Relaxed structures: Y8Se3

In Y8Se3, every Se atom was replaced by S or Te. Each began in the structure of Y8Se3, and the atoms and the lattice relaxed within its symmetry.

Y8Se3 (R-3m), relaxed in r2SCAN (VASP):
{"group": "R-3m", "cell": {"a": 3.847, "c": 75.364}, "sites": [["Se", "3a", 0, 0, 0], ["Se", "6c", 0, 0, 0.2861], ["Y", "6c", 0, 0, 0.0717], ["Y", "6c", 0, 0, 0.1854], ["Y", "6c", 0, 0, 0.3574], ["Y", "6c", 0, 0, 0.4429]]}

Y8Se3 (R-3m), relaxed in PBEsol (VASP):
{"group": "R-3m", "cell": {"a": 3.763, "c": 74.373}, "sites": [["Se", "3a", 0, 0, 0], ["Se", "6c", 0, 0, 0.2852], ["Y", "6c", 0, 0, 0.0726], ["Y", "6c", 0, 0, 0.1852], ["Y", "6c", 0, 0, 0.3578], ["Y", "6c", 0, 0, 0.4437]]}

Y8S3 (R-3m), relaxed in PBEsol (VASP):
{"group": "R-3m", "cell": {"a": 3.703, "c": 72.406}, "sites": [["S", "3a", 0, 0, 0], ["S", "6c", 0, 0, 0.2876], ["Y", "6c", 0, 0, 0.0683], ["Y", "6c", 0, 0, 0.1859], ["Y", "6c", 0, 0, 0.3568], ["Y", "6c", 0, 0, 0.4417]]}

Y8Te3 (R-3m), relaxed in PBEsol (VASP):
{"group": "R-3m", "cell": {"a": 3.863, "c": 77.906}, "sites": [["Te", "3a", 0, 0, 0], ["Te", "6c", 0, 0, 0.2815], ["Y", "6c", 0, 0, 0.0785], ["Y", "6c", 0, 0, 0.1842], ["Y", "6c", 0, 0, 0.3594], ["Y", "6c", 0, 0, 0.4469]]}

Y8Te3 (R-3m), held on the lattice of Y8Se3, relaxed in r2SCAN (VASP):
{"group": "R-3m", "cell": {"a": 3.847, "c": 75.37}, "sites": [["Te", "3a", 0, 0, 0], ["Te", "6c", 0, 0, 0.2807], ["Y", "6c", 0, 0, 0.0797], ["Y", "6c", 0, 0, 0.1839], ["Y", "6c", 0, 0, 0.3598], ["Y", "6c", 0, 0, 0.448]]}

Y8Te3 (R-3m), held on the lattice of Y8Se3, relaxed in PBEsol (VASP):
{"group": "R-3m", "cell": {"a": 3.763, "c": 74.371}, "sites": [["Te", "3a", 0, 0, 0], ["Te", "6c", 0, 0, 0.2799], ["Y", "6c", 0, 0, 0.0806], ["Y", "6c", 0, 0, 0.1837], ["Y", "6c", 0, 0, 0.3601], ["Y", "6c", 0, 0, 0.4485]]}
